Relaxed structures from a DFT study of interstitial H in HfSiO4 (I41/amd)

They can include metastable forms and reference structures, such as a clean host or a free molecule. Learned potentials proposed many of the starting structures, and made any amorphous part.

The perfect supercell (30 Hf, 120 O and 30 Si atoms), relaxed in HSE06:
180
Lattice="9.8718 3.2906 8.9562 3.2906 -9.8718 -8.9562 -3.2906 9.8718 -8.9562" pbc="T T T"
O 0 0.434 -16.751
Si 0 1.645 -15.673
O 1.211 -1.645 -15.258
O 1.211 1.645 -14.596
Hf 3.291 1.645 -14.181
O 3.291 -0.434 -13.765
O 0 3.724 -13.103
Si 3.291 -1.645 -12.688
Hf 0 1.645 -12.688
O 2.079 -4.936 -12.273
O 2.079 1.645 -12.273
O 4.502 1.645 -12.273
O 2.079 -1.645 -11.61
O 4.502 -1.645 -11.61
Si 3.291 -4.936 -11.195
Si 3.291 1.645 -11.195
Hf 0 4.936 -11.195
O 0 0.434 -10.78
O 6.581 0.434 -10.78
O 0 2.857 -10.78
O 6.581 2.857 -10.78
O 3.291 -6.147 -10.118
O 3.291 -3.724 -10.118
O 3.291 0.434 -10.118
O 3.291 2.857 -10.118
Hf 3.291 -8.226 -9.703
Hf 3.291 -1.645 -9.703
Si 0 1.645 -9.703
Si 6.581 1.645 -9.703
Hf 3.291 4.936 -9.703
O 1.211 -1.645 -9.287
O 5.37 -1.645 -9.287
O -1.211 4.936 -9.287
O 1.211 4.936 -9.287
O 5.37 4.936 -9.287
O 5.37 -4.936 -8.625
O 1.211 1.645 -8.625
O 5.37 1.645 -8.625
O 7.793 1.645 -8.625
O -1.211 8.226 -8.625
Hf 3.291 -4.936 -8.21
Si 6.581 -1.645 -8.21
Hf 3.291 1.645 -8.21
Si 0 4.936 -8.21
Si 6.581 4.936 -8.21
O 3.291 -7.015 -7.795
O 3.291 -2.857 -7.795
O 3.291 -0.434 -7.795
O 3.291 3.724 -7.795
O 3.291 6.147 -7.795
O 6.581 -2.857 -7.132
O 6.581 -0.434 -7.132
O 0 3.724 -7.132
O 6.581 3.724 -7.132
O 0 6.147 -7.132
O 6.581 6.147 -7.132
Hf 6.581 -4.936 -6.717
Si 3.291 -1.645 -6.717
Hf 0 1.645 -6.717
Hf 6.581 1.645 -6.717
Si 3.291 4.936 -6.717
Hf 0 8.226 -6.717
O 2.079 -4.936 -6.302
O 4.502 -4.936 -6.302
O 2.079 1.645 -6.302
O 4.502 1.645 -6.302
O 8.66 1.645 -6.302
O 2.079 8.227 -6.302
O 4.502 8.226 -6.302
O 2.079 -1.645 -5.64
O 4.502 -1.645 -5.64
O 8.66 -1.645 -5.64
O 2.079 4.936 -5.64
O 4.502 4.936 -5.64
O 8.66 4.936 -5.64
Si 3.291 -4.936 -5.224
Hf 6.581 -1.645 -5.224
Si 3.291 1.645 -5.224
Si 9.872 1.645 -5.224
Hf 0 4.936 -5.224
Hf 6.581 4.936 -5.224
Si 3.291 8.226 -5.224
O 6.581 -6.147 -4.809
O 6.581 -3.724 -4.809
O 0 0.434 -4.809
O 6.581 0.434 -4.809
O 0 2.857 -4.809
O 6.581 2.857 -4.809
O 0 7.015 -4.809
O 6.581 7.015 -4.809
O 3.291 -3.724 -4.147
O 9.872 -3.724 -4.147
O 3.291 0.434 -4.147
O 9.872 0.434 -4.147
O 3.291 2.857 -4.147
O 9.872 2.857 -4.147
O 3.291 7.015 -4.147
O 3.291 9.438 -4.147
Si 6.581 -4.936 -3.732
Hf 3.291 -1.645 -3.732
Hf 9.872 -1.645 -3.732
Si 0 1.645 -3.732
Si 6.581 1.645 -3.732
Hf 3.291 4.936 -3.732
Si 6.581 8.226 -3.732
O 1.211 -1.645 -3.317
O 5.37 -1.645 -3.317
O 7.793 -1.645 -3.317
O 1.211 4.936 -3.317
O 5.37 4.936 -3.317
O 7.793 4.936 -3.317
O 5.37 -4.936 -2.654
O 7.793 -4.936 -2.654
O 1.211 1.645 -2.654
O 5.37 1.645 -2.654
O 7.793 1.645 -2.654
O 5.37 8.227 -2.654
O 7.793 8.226 -2.654
Hf 9.872 -4.936 -2.239
Si 6.581 -1.645 -2.239
Hf 3.291 1.645 -2.239
Hf 9.872 1.645 -2.239
Si 6.581 4.936 -2.239
Hf 3.291 8.226 -2.239
O 3.291 -2.857 -1.824
O 9.872 -2.857 -1.824
O 3.291 -0.434 -1.824
O 9.872 -0.434 -1.824
O 3.291 3.724 -1.824
O 3.291 6.147 -1.824
O 6.581 -2.857 -1.162
O 6.581 -0.434 -1.162
O 6.581 3.724 -1.162
O 6.581 6.147 -1.162
O 6.581 10.306 -1.162
Si 3.291 -1.645 -0.746
Si 9.872 -1.645 -0.746
Hf 6.581 1.645 -0.746
Si 3.291 4.936 -0.746
Hf 6.581 8.226 -0.746
O 11.083 -4.936 -0.331
O 2.079 1.645 -0.331
O 4.502 1.645 -0.331
O 8.66 1.645 -0.331
O 4.502 8.226 -0.331
O 4.502 -1.645 0.331
O 8.66 -1.645 0.331
O 11.083 -1.645 0.331
O 4.502 4.936 0.331
O 8.66 4.936 0.331
Hf 6.581 -1.645 0.746
Si 3.291 1.645 0.746
Si 9.872 1.645 0.746
Hf 6.581 4.936 0.746
Hf 6.581 11.517 0.746
O 6.581 0.434 1.162
O 6.581 2.857 1.162
O 6.581 7.015 1.162
O 6.581 9.438 1.162
O 3.291 0.434 1.824
O 9.872 0.434 1.824
O 3.291 2.857 1.824
O 9.872 2.857 1.824
Hf 9.872 -1.645 2.239
Si 6.581 1.645 2.239
Si 6.581 8.226 2.239
O 5.37 4.936 2.654
O 7.793 4.936 2.654
O 5.37 1.645 3.317
O 7.793 1.645 3.317
O 7.793 8.226 3.317
Hf 9.872 1.645 3.732
Si 6.581 4.936 3.732
O 9.872 -0.434 4.147
O 6.581 3.724 4.809
Hf 6.581 1.645 5.224
O 8.66 1.645 5.64
O 8.66 4.936 6.302
Si 9.872 1.645 6.717
O 9.872 2.857 7.795

A periodic cell (1 H, 30 Hf, 120 O and 30 Si atoms, charge +1), relaxed in HSE06:
181
Lattice="9.8718 3.2906 8.9562 3.2906 -9.8718 -8.9562 -3.2906 9.8718 -8.9562" pbc="T T T"
O 0.002 0.429 -16.755
Si 0.018 1.639 -15.676
O 1.216 -1.639 -15.259
O 1.263 1.595 -14.632
Hf 3.299 1.696 -14.101
O 3.286 -0.429 -13.817
O 0.02 3.714 -13.109
Si 3.289 -1.627 -12.708
Hf -0.009 1.639 -12.683
O 2.079 -4.949 -12.272
O 2.085 1.653 -12.267
O 4.498 1.653 -12.26
O 2.08 -1.627 -11.627
O 4.5 -1.629 -11.631
Si 3.291 -4.94 -11.193
Si 3.289 1.649 -11.174
Hf -0.002 4.932 -11.197
O -0.006 0.429 -10.783
O 6.579 0.439 -10.784
O 0.001 2.85 -10.782
O 6.582 2.859 -10.781
O 3.294 -6.15 -10.115
O 3.29 -3.723 -10.123
O 3.289 0.433 -10.112
O 3.287 2.862 -10.109
Hf 3.272 -8.228 -9.703
Hf 3.291 -1.647 -9.708
Si -0.001 1.639 -9.702
Si 6.578 1.648 -9.703
Hf 3.291 4.936 -9.698
O 1.208 -1.648 -9.297
O 5.369 -1.643 -9.297
O -1.214 4.918 -9.287
O 1.211 4.923 -9.285
O 5.368 4.936 -9.285
O 5.372 -4.936 -8.625
O 1.211 1.635 -8.626
O 5.367 1.649 -8.626
O 7.791 1.646 -8.628
O -1.198 8.235 -8.604
Hf 3.29 -4.937 -8.209
Si 6.579 -1.636 -8.217
Hf 3.288 1.641 -8.203
Si -0.002 4.89 -8.217
Si 6.579 4.938 -8.209
O 3.301 -7.018 -7.792
O 3.293 -2.859 -7.798
O 3.293 -0.438 -7.796
O 3.289 3.722 -7.791
O 3.287 6.143 -7.792
O 6.582 -2.848 -7.139
O 6.578 -0.428 -7.136
O 0 3.696 -7.128
O 6.588 3.728 -7.132
O -0.008 6.1 -7.127
O 6.581 6.149 -7.132
Hf 6.579 -4.902 -6.717
Si 3.295 -1.649 -6.719
Hf -0.002 1.624 -6.717
Hf 6.581 1.649 -6.721
Si 3.289 4.929 -6.713
Hf -0.025 8.092 -6.712
O 2.082 -4.941 -6.301
O 4.507 -4.932 -6.301
O 2.078 1.636 -6.303
O 4.504 1.644 -6.302
O 8.665 1.645 -6.309
O 2.057 8.225 -6.301
O 4.487 8.239 -6.314
O 2.085 -1.651 -5.639
O 4.505 -1.648 -5.638
O 8.661 -1.642 -5.639
O 2.075 4.935 -5.639
O 4.502 4.936 -5.639
O 8.687 4.94 -5.633
Si 3.295 -4.94 -5.224
Hf 6.583 -1.63 -5.224
Si 3.291 1.641 -5.23
Si 9.869 1.646 -5.226
Hf -0.003 4.897 -5.206
Hf 6.586 4.939 -5.229
Si 3.281 8.233 -5.229
O 6.576 -6.128 -4.791
O 6.583 -3.71 -4.81
O -0.001 0.421 -4.807
O 6.59 0.44 -4.816
O 0.002 2.84 -4.803
O 6.592 2.863 -4.814
O -0.012 7.007 -4.812
O 6.576 7.015 -4.812
O 9.877 0.434 -4.151
O 3.289 2.854 -4.152
O 9.872 2.858 -4.15
O 3.288 7.021 -4.154
O 3.281 9.448 -4.156
O 3.291 -3.731 -4.144
O 9.867 -3.725 -4.146
O 3.293 0.433 -4.147
Si 6.579 -4.908 -3.721
Hf 3.295 -1.652 -3.733
Hf 9.87 -1.647 -3.732
Si 0 1.629 -3.726
Si 6.591 1.651 -3.74
Hf 3.291 4.942 -3.736
Si 6.58 8.225 -3.732
O 1.219 -1.643 -3.316
O 5.371 -1.638 -3.31
O 7.793 -1.631 -3.312
O 1.209 4.932 -3.319
O 5.369 4.936 -3.32
O 7.793 4.945 -3.321
O 5.377 1.646 -2.667
O 7.798 1.649 -2.655
O 5.367 8.232 -2.657
O 7.793 8.22 -2.657
O 5.369 -4.917 -2.646
O 7.792 -4.926 -2.649
O 1.211 1.636 -2.648
Hf 3.293 1.65 -2.275
Hf 9.869 -4.932 -2.239
Si 6.583 -1.634 -2.234
Hf 9.88 1.64 -2.245
Si 6.58 4.943 -2.244
Hf 3.288 8.231 -2.245
O 3.278 -2.856 -1.823
O 9.87 -2.856 -1.822
O 3.309 -0.422 -1.805
O 9.879 -0.434 -1.826
O 3.271 3.728 -1.832
O 3.292 6.153 -1.829
O 6.591 -2.851 -1.158
O 6.592 3.73 -1.169
O 6.575 6.15 -1.162
O 6.591 10.306 -1.16
O 6.576 -0.427 -1.146
Hf 6.595 1.664 -0.769
Si 3.288 4.941 -0.753
Si 3.295 -1.648 -0.745
Si 9.876 -1.644 -0.747
Hf 6.577 8.227 -0.748
O 4.512 1.757 -0.373
O 11.081 -4.933 -0.331
O 2.07 1.631 -0.311
O 8.65 1.62 -0.317
O 4.501 8.235 -0.335
O 4.505 -1.691 0.337
O 8.662 -1.634 0.33
O 11.085 -1.649 0.333
O 4.498 4.923 0.329
O 8.659 4.93 0.33
Hf 6.595 -1.671 0.741
Si 9.876 1.635 0.745
Si 3.307 1.77 0.68
Hf 6.584 4.945 0.744
Hf 6.571 11.514 0.739
O 6.422 0.437 1.195
O 6.602 2.86 1.156
O 6.576 7.016 1.162
O 6.591 9.439 1.163
H 4.576 0.302 1.614
O 3.598 0.426 1.69
O 9.879 0.426 1.824
O 9.874 2.846 1.822
O 3.264 2.853 1.853
Hf 9.876 -1.647 2.242
Si 6.582 8.227 2.24
Si 6.581 1.673 2.252
O 5.365 4.93 2.654
O 7.79 4.935 2.654
O 7.796 1.633 3.311
O 5.36 1.683 3.327
O 7.795 8.22 3.317
Hf 9.883 1.637 3.73
Si 6.579 4.936 3.732
O 9.873 -0.437 4.146
O 6.583 3.723 4.809
Hf 6.597 1.65 5.237
O 8.666 1.641 5.64
O 8.659 4.928 6.305
Si 9.879 1.644 6.716
O 9.876 2.854 7.795

A periodic cell (1 H, 30 Hf, 120 O and 30 Si atoms, charge -1), relaxed in HSE06:
181
Lattice="9.8718 3.2906 8.9562 3.2906 -9.8718 -8.9562 -3.2906 9.8718 -8.9562" pbc="T T T"
O -0.003 0.434 -16.755
Si -0.002 1.645 -15.674
O 1.209 -1.651 -15.26
O 1.216 1.638 -14.611
Hf 3.287 1.62 -14.187
O 3.299 -0.446 -13.771
O -0.001 3.734 -13.161
Si 3.289 -1.65 -12.694
Hf 0.001 1.653 -12.681
O 2.075 -4.928 -12.258
O 2.096 1.626 -12.295
O 4.51 1.652 -12.267
O 4.503 -1.662 -11.617
O 2.081 -1.64 -11.609
Si 3.293 -4.936 -11.194
Si 3.289 1.64 -11.199
Hf 0 4.959 -11.226
O 0.001 2.864 -10.95
O 6.582 0.434 -10.778
O 6.582 2.858 -10.776
O 0.001 0.523 -10.741
O 3.293 -6.15 -10.118
O 3.293 -3.725 -10.114
O 3.315 0.427 -10.125
O 3.256 2.853 -10.121
Hf 3.291 -8.23 -9.693
Hf 3.293 -1.641 -9.705
Si 6.577 1.646 -9.7
Hf 3.268 4.943 -9.713
Si 0.001 1.838 -9.644
O 1.215 -1.625 -9.278
O 5.373 -1.647 -9.291
O 5.365 4.932 -9.29
O -1.238 5.055 -9.321
O 1.238 5.056 -9.322
H 0.002 3.29 -8.956
O 5.374 -4.941 -8.631
O 1.239 1.525 -8.591
O 5.366 1.649 -8.625
O 7.789 1.646 -8.622
O -1.214 8.206 -8.634
Si 0 4.743 -8.269
Hf 3.291 -4.933 -8.22
Si 6.586 -1.647 -8.213
Hf 3.27 1.638 -8.204
Si 6.573 4.937 -8.21
O 3.289 -7.012 -7.794
O 3.291 -2.854 -7.799
O 3.311 -0.437 -7.792
O 3.257 3.727 -7.795
O 3.316 6.151 -7.791
O -0.001 6.058 -7.171
O 6.581 -2.859 -7.137
O 6.581 -0.434 -7.135
O 6.576 3.724 -7.135
O 6.575 6.15 -7.138
O -0.001 3.717 -6.963
Hf 6.588 -4.945 -6.726
Si 3.296 -1.647 -6.717
Hf 0.001 1.622 -6.687
Hf 6.579 1.647 -6.717
Si 3.29 4.939 -6.717
Hf -0.002 8.138 -6.743
O 2.077 -4.914 -6.325
O 4.506 -4.915 -6.325
O 2.08 1.637 -6.276
O 4.504 1.649 -6.295
O 8.659 1.662 -6.296
O 2.077 8.208 -6.308
O 4.499 8.232 -6.303
O 8.652 4.931 -5.654
O 8.653 -1.652 -5.646
O 2.083 -1.645 -5.64
O 4.507 -1.645 -5.641
O 4.508 4.924 -5.644
O 2.097 4.951 -5.621
Si 3.292 -4.92 -5.252
Hf 6.586 -1.648 -5.227
Si 3.298 1.648 -5.213
Si 9.873 1.65 -5.218
Hf -0.001 4.928 -5.231
Hf 6.582 4.934 -5.224
Si 3.286 8.225 -5.228
O 6.586 -6.153 -4.824
O 6.59 -3.727 -4.819
O -0.001 0.421 -4.788
O 6.589 0.434 -4.807
O 0.001 2.847 -4.751
O 6.574 2.854 -4.81
O -0.006 7.01 -4.821
O 6.577 7.015 -4.821
O 3.291 -3.712 -4.169
O 9.868 -3.719 -4.133
O 3.3 0.436 -4.137
O 9.864 0.445 -4.142
O 3.295 2.857 -4.135
O 9.879 2.862 -4.136
O 3.298 7.017 -4.147
O 3.283 9.437 -4.149
Si 6.586 -4.943 -3.746
Hf 3.292 -1.638 -3.732
Hf 9.876 -1.621 -3.725
Si -0.001 1.63 -3.705
Si 6.586 1.646 -3.729
Hf 3.29 4.937 -3.732
Si 6.574 8.224 -3.743
O 1.208 -1.646 -3.316
O 5.374 -1.641 -3.319
O 7.793 -1.637 -3.322
O 1.22 4.941 -3.303
O 5.364 4.948 -3.312
O 7.775 4.92 -3.336
O 5.369 -4.93 -2.682
O 7.79 -4.943 -2.66
O 5.373 1.639 -2.654
O 5.368 8.222 -2.661
O 7.792 8.234 -2.681
O 1.214 1.623 -2.632
O 7.795 1.663 -2.648
Hf 9.865 -4.927 -2.23
Si 6.585 -1.638 -2.243
Hf 3.294 1.644 -2.228
Hf 9.874 1.733 -2.213
Si 6.582 4.933 -2.24
Hf 3.293 8.225 -2.239
O 3.29 -2.831 -1.866
O 9.865 -2.84 -1.821
O 3.29 -0.427 -1.814
O 9.867 -0.4 -1.819
O 3.297 3.722 -1.819
O 3.296 6.148 -1.822
O 6.6 -2.849 -1.168
O 6.581 -0.428 -1.164
O 6.556 3.72 -1.165
O 6.614 6.145 -1.162
O 6.562 10.308 -1.164
Si 3.289 -1.656 -0.753
Si 9.869 -1.619 -0.754
Hf 6.602 8.233 -0.752
Hf 6.582 1.651 -0.743
Si 3.299 4.935 -0.746
O 11.079 -4.931 -0.325
O 2.08 1.64 -0.322
O 4.503 1.633 -0.331
O 8.659 1.665 -0.32
O 4.506 8.222 -0.332
O 4.504 -1.665 0.32
O 8.66 -1.634 0.33
O 11.082 -1.64 0.322
O 4.507 4.939 0.333
O 8.634 4.816 0.365
Hf 6.581 -1.651 0.743
Hf 6.579 11.513 0.748
Si 3.294 1.619 0.753
Si 9.873 1.655 0.753
Hf 6.604 4.929 0.756
O 6.582 0.428 1.164
O 6.563 2.849 1.168
O 6.616 7.019 1.164
O 6.557 9.444 1.169
O 3.296 0.4 1.818
O 9.873 0.427 1.813
O 3.298 2.839 1.821
O 9.872 2.831 1.865
Hf 9.869 -1.645 2.228
Si 6.577 1.638 2.242
Si 6.583 8.231 2.242
O 5.373 4.943 2.66
O 7.794 4.93 2.682
O 5.369 1.637 3.321
O 7.789 1.641 3.319
O 7.776 8.245 3.339
Hf 9.871 1.638 3.732
Si 6.576 4.943 3.746
O 9.863 -0.436 4.137
O 6.573 3.727 4.818
Hf 6.577 1.647 5.227
O 8.656 1.645 5.64
O 8.657 4.915 6.325
Si 9.867 1.646 6.717
O 9.872 2.853 7.799

A periodic cell (1 H, 30 Hf, 120 O and 30 Si atoms, net moment 1 μB), relaxed in HSE06:
181
Lattice="9.8718 3.2906 8.9562 3.2906 -9.8718 -8.9562 -3.2906 9.8718 -8.9562" pbc="T T T"
O -0.006 0.429 -16.756
Si 0.019 1.634 -15.675
O 1.134 -1.708 -15.27
O 1.258 1.598 -14.626
Hf 3.304 1.673 -14.11
O 3.297 -0.403 -13.762
O 0.02 3.71 -13.109
Si 3.291 -1.629 -12.696
Hf -0.005 1.63 -12.685
O 2.071 -4.949 -12.266
O 2.084 1.659 -12.264
O 4.503 1.662 -12.254
O 2.08 -1.627 -11.611
O 4.502 -1.63 -11.612
Si 3.289 -4.941 -11.198
Si 3.29 1.651 -11.176
Hf -0.003 4.929 -11.193
O -0.006 0.425 -10.785
O 6.581 0.439 -10.779
O 0.002 2.843 -10.785
O 6.588 2.859 -10.778
O 3.296 -6.151 -10.115
O 3.289 -3.727 -10.121
O 3.29 0.435 -10.112
O 3.285 2.862 -10.107
Hf 3.276 -8.234 -9.701
Hf 3.291 -1.649 -9.708
Si -0.001 1.634 -9.704
Si 6.584 1.648 -9.699
Hf 3.283 4.939 -9.697
O 1.211 -1.647 -9.29
O 5.366 -1.645 -9.29
O -1.217 4.895 -9.306
O 1.202 4.923 -9.286
O 5.367 4.933 -9.286
O -1.225 8.231 -8.661
O 5.372 -4.933 -8.627
O 1.212 1.624 -8.631
O 7.792 1.644 -8.623
O 5.365 1.651 -8.631
Hf 3.291 -4.941 -8.213
Si 6.578 -1.64 -8.215
Hf 3.285 1.641 -8.205
Si -0.018 4.887 -8.212
Si 6.578 4.937 -8.21
O 3.305 -7.021 -7.791
O 3.293 -2.863 -7.796
O 3.293 -0.439 -7.795
O 3.284 3.72 -7.79
O 3.295 6.138 -7.796
O 6.581 -2.853 -7.137
O 6.571 -0.433 -7.136
O 0.001 3.667 -7.147
O 6.58 3.728 -7.133
O -0.067 6.059 -7.119
O 6.586 6.147 -7.133
Hf 6.579 -4.908 -6.713
Si 3.295 -1.651 -6.719
Hf -0.004 1.63 -6.712
Hf 6.574 1.647 -6.726
Si 3.287 4.93 -6.713
Hf -0.023 8.162 -6.715
O 2.089 -4.946 -6.303
O 4.51 -4.935 -6.302
O 2.075 1.635 -6.304
O 4.497 1.645 -6.306
O 8.61 1.645 -6.287
O 4.536 8.239 -6.296
O 2.132 8.258 -6.319
O 4.505 -1.651 -5.639
O 2.085 -1.65 -5.639
O 8.649 -1.644 -5.642
O 2.077 4.935 -5.638
O 4.502 4.938 -5.641
O 8.685 4.935 -5.634
Si 3.298 -4.945 -5.224
Hf 6.581 -1.633 -5.22
Si 3.286 1.643 -5.232
Si 9.834 1.628 -5.225
Hf -0.012 4.938 -5.236
Hf 6.584 4.938 -5.23
Si 3.312 8.241 -5.23
O 6.577 -6.135 -4.794
O 6.582 -3.715 -4.808
O -0.001 0.428 -4.801
O 6.575 0.436 -4.811
O 0 2.853 -4.807
O 6.575 2.865 -4.811
O -0.012 7.002 -4.774
O 6.588 7.013 -4.81
O 3.293 -3.733 -4.15
O 3.29 0.433 -4.152
O 3.288 2.855 -4.154
O 9.857 -3.729 -4.143
O 9.839 0.429 -4.128
O 9.864 2.847 -4.148
O 3.299 7.027 -4.149
O 3.305 9.45 -4.143
Si 6.58 -4.919 -3.722
Hf 3.296 -1.653 -3.73
Hf 9.869 -1.648 -3.729
Si -0.002 1.645 -3.729
Si 6.584 1.65 -3.742
Hf 3.282 4.947 -3.738
Si 6.584 8.225 -3.734
O 1.218 -1.641 -3.314
O 5.372 -1.641 -3.31
O 7.791 -1.637 -3.312
O 1.21 4.934 -3.317
O 5.367 4.938 -3.321
O 7.793 4.942 -3.322
O 5.372 1.643 -2.67
O 7.791 1.654 -2.656
O 5.372 8.228 -2.658
O 7.796 8.221 -2.661
O 5.369 -4.924 -2.647
O 7.792 -4.934 -2.649
O 1.21 1.643 -2.649
Hf 3.292 1.649 -2.276
Hf 9.869 -4.933 -2.238
Si 6.583 -1.637 -2.23
Hf 9.879 1.636 -2.245
Si 6.579 4.943 -2.247
Hf 3.29 8.232 -2.245
O 3.284 -2.858 -1.84
O 9.865 -2.859 -1.819
O 3.312 -0.423 -1.823
O 9.877 -0.436 -1.817
O 3.267 3.731 -1.835
O 3.292 6.153 -1.828
O 6.595 -2.856 -1.161
O 6.584 -0.423 -1.151
O 6.591 3.731 -1.172
O 6.574 6.149 -1.164
O 6.581 10.301 -1.167
Si 3.293 -1.649 -0.754
Hf 6.598 1.662 -0.772
Si 3.287 4.942 -0.755
Hf 6.578 8.229 -0.751
Si 9.871 -1.647 -0.743
O 4.517 1.783 -0.388
O 11.081 -4.932 -0.331
O 2.079 1.623 -0.31
O 8.654 1.628 -0.318
O 4.497 8.225 -0.337
O 4.522 -1.68 0.296
O 11.087 -1.654 0.33
O 8.661 -1.638 0.335
O 4.498 4.923 0.327
O 8.656 4.921 0.325
Si 9.877 1.637 0.747
Si 3.322 1.774 0.678
Hf 6.584 4.945 0.741
Hf 6.581 -1.671 0.76
Hf 6.592 11.505 0.763
O 6.565 9.42 1.149
O 6.449 0.456 1.182
O 6.603 2.87 1.159
O 6.575 7.007 1.165
H 4.649 0.336 1.576
O 3.676 0.466 1.682
O 9.884 0.428 1.824
O 9.874 2.846 1.826
O 3.253 2.864 1.846
Hf 9.884 -1.647 2.239
Si 6.574 8.222 2.24
Si 6.591 1.681 2.253
O 5.363 4.928 2.656
O 7.787 4.933 2.656
O 7.806 1.636 3.311
O 5.377 1.696 3.335
O 7.773 8.206 3.329
Hf 9.887 1.641 3.735
Si 6.577 4.935 3.733
O 9.885 -0.433 4.149
O 6.589 3.724 4.812
Hf 6.599 1.649 5.24
O 8.668 1.643 5.639
O 8.658 4.939 6.304
Si 9.878 1.646 6.721
O 9.865 2.861 7.79

A periodic cell (1 H, 30 Hf, 120 O and 30 Si atoms, charge +1), relaxed in HSE06:
181
Lattice="9.8718 3.2906 8.9562 3.2906 -9.8718 -8.9562 -3.2906 9.8718 -8.9562" pbc="T T T"
O 0.004 0.434 -16.749
Si 0.007 1.648 -15.675
O 1.213 -1.65 -15.26
O 1.218 1.643 -14.596
Hf 3.299 1.647 -14.182
O 3.287 -0.434 -13.77
O 0.012 3.728 -13.118
Si 3.278 -1.646 -12.695
Hf 0.008 1.629 -12.702
O 2.082 -4.939 -12.274
O 2.082 1.643 -12.274
O 4.505 1.649 -12.275
O 2.07 -1.645 -11.614
O 4.489 -1.649 -11.618
Hf 0.055 4.927 -11.276
Si 3.291 -4.938 -11.191
Si 3.295 1.647 -11.197
O -0.008 0.43 -10.776
O 6.579 0.43 -10.782
O 0.042 2.865 -10.792
O 6.588 2.855 -10.782
O 3.293 -6.15 -10.119
O 3.285 -3.725 -10.118
O 3.294 0.436 -10.119
O 3.289 2.86 -10.119
Hf 3.299 -8.228 -9.7
Hf 3.274 -1.644 -9.704
Si 0.032 1.644 -9.716
Si 6.585 1.643 -9.705
Hf 3.328 4.937 -9.704
O 1.204 -1.649 -9.287
O 5.345 -1.647 -9.293
O 5.382 4.934 -9.282
O 1.211 4.962 -9.318
O -1.215 4.627 -9.156
O 5.371 -4.935 -8.63
O 1.219 1.623 -8.621
O 5.375 1.65 -8.627
O 7.798 1.634 -8.628
O -1.212 8.224 -8.622
Hf 3.291 -4.935 -8.218
Si 6.539 -1.644 -8.204
Hf 3.303 1.641 -8.209
Si 6.595 4.937 -8.204
Si 0.128 4.918 -8.145
O 3.299 -7.014 -7.795
O 3.284 -2.857 -7.795
O 3.289 -0.434 -7.795
O 3.282 3.727 -7.794
O 3.294 6.144 -7.796
O -0.011 6.155 -7.154
O 6.572 -2.857 -7.136
O 6.567 -0.433 -7.134
O 0.116 3.713 -7.092
O 6.593 3.724 -7.13
O 6.588 6.147 -7.124
Hf 6.585 -4.938 -6.723
Si 3.288 -1.645 -6.719
Hf 0.023 1.63 -6.696
Hf 6.585 1.648 -6.717
Si 3.3 4.937 -6.711
Hf 0.002 8.244 -6.718
O 2.082 -4.935 -6.309
O 4.511 -4.934 -6.312
O 2.089 1.633 -6.295
O 4.509 1.65 -6.303
O 8.665 1.635 -6.305
O 2.08 8.222 -6.306
O 4.507 8.226 -6.298
O 2.078 -1.64 -5.638
O 4.499 -1.647 -5.639
O 8.665 -1.634 -5.642
O 4.511 4.933 -5.636
O 8.669 4.937 -5.637
O 2.087 4.954 -5.633
Si 3.298 -4.935 -5.247
Hf 6.581 -1.644 -5.224
Si 3.302 1.645 -5.221
Si 9.874 1.637 -5.225
Hf 0.009 4.932 -5.19
Hf 6.59 4.937 -5.219
Si 3.291 8.225 -5.228
O 6.595 -6.148 -4.816
O 6.604 -3.724 -4.818
O 0.007 0.428 -4.809
O 6.579 0.433 -4.808
O 0.004 2.848 -4.797
O 6.59 2.858 -4.808
O -0.006 7.014 -4.817
O 6.601 7.016 -4.79
O 3.302 -3.731 -4.154
O 9.883 -3.726 -4.154
O 3.304 0.432 -4.144
O 9.878 0.426 -4.149
O 9.871 2.85 -4.148
O 3.294 2.856 -4.145
O 3.29 7.017 -4.146
O 3.281 9.437 -4.149
Si 6.613 -4.935 -3.744
Hf 9.869 -1.651 -3.732
Hf 3.288 -1.637 -3.738
Si 0.01 1.635 -3.724
Si 6.584 1.646 -3.733
Hf 3.301 4.935 -3.729
Si 6.604 8.227 -3.713
O 5.363 -1.667 -3.312
O 1.217 -1.647 -3.314
O 7.79 -1.647 -3.321
O 1.213 4.937 -3.313
O 5.38 4.938 -3.311
O 7.807 4.945 -3.308
O 5.393 -4.932 -2.674
O 7.811 -4.939 -2.654
O 1.222 1.633 -2.651
O 5.374 1.65 -2.653
O 7.794 1.643 -2.654
O 5.365 8.237 -2.653
O 7.801 8.23 -2.604
Hf 3.256 8.228 -2.259
Hf 9.891 -4.939 -2.24
Si 6.581 -1.651 -2.24
Hf 3.297 1.64 -2.235
Hf 9.867 1.633 -2.239
Si 6.592 4.945 -2.236
O 3.245 -2.91 -1.788
O 9.873 -2.861 -1.827
O 3.299 -0.462 -1.832
O 9.87 -0.441 -1.826
O 3.294 3.723 -1.826
O 3.294 6.151 -1.826
O 6.589 -2.863 -1.163
O 6.58 -0.438 -1.164
O 6.598 3.738 -1.15
O 6.583 6.168 -1.164
O 6.592 10.3 -1.162
Hf 6.584 1.64 -0.751
Si 3.288 4.936 -0.752
Hf 6.451 8.251 -0.753
Si 3.288 -1.664 -0.745
Si 9.872 -1.651 -0.746
O 11.093 -4.933 -0.329
O 2.087 1.637 -0.333
O 4.508 1.644 -0.333
O 8.657 1.637 -0.333
O 4.459 8.234 -0.337
H 8.532 6.94 -0.123
O 4.503 -1.657 0.327
O 8.662 -1.649 0.333
O 11.083 -1.648 0.331
O 4.502 4.938 0.327
O 8.668 5.094 0.297
Hf 6.584 -1.646 0.744
Si 3.296 1.646 0.744
Si 9.866 1.64 0.747
Hf 6.56 4.921 0.75
Hf 6.582 11.527 0.752
O 6.594 9.423 1.139
O 6.582 0.431 1.159
O 6.596 2.854 1.161
O 6.539 7.011 1.154
O 3.298 0.435 1.822
O 9.873 0.436 1.832
O 3.295 2.858 1.82
O 9.851 2.866 1.809
Hf 9.874 -1.647 2.243
Si 6.587 1.64 2.239
Si 6.583 8.221 2.236
O 5.38 4.925 2.65
O 7.804 4.94 2.637
O 5.374 1.646 3.314
O 7.797 1.636 3.318
O 7.808 8.207 3.297
Hf 9.871 1.636 3.736
Si 6.596 4.933 3.725
O 9.894 -0.436 4.162
O 6.6 3.723 4.804
Hf 6.584 1.646 5.223
O 8.665 1.639 5.642
O 8.671 4.926 6.307
Si 9.877 1.647 6.717
O 9.875 2.851 7.8
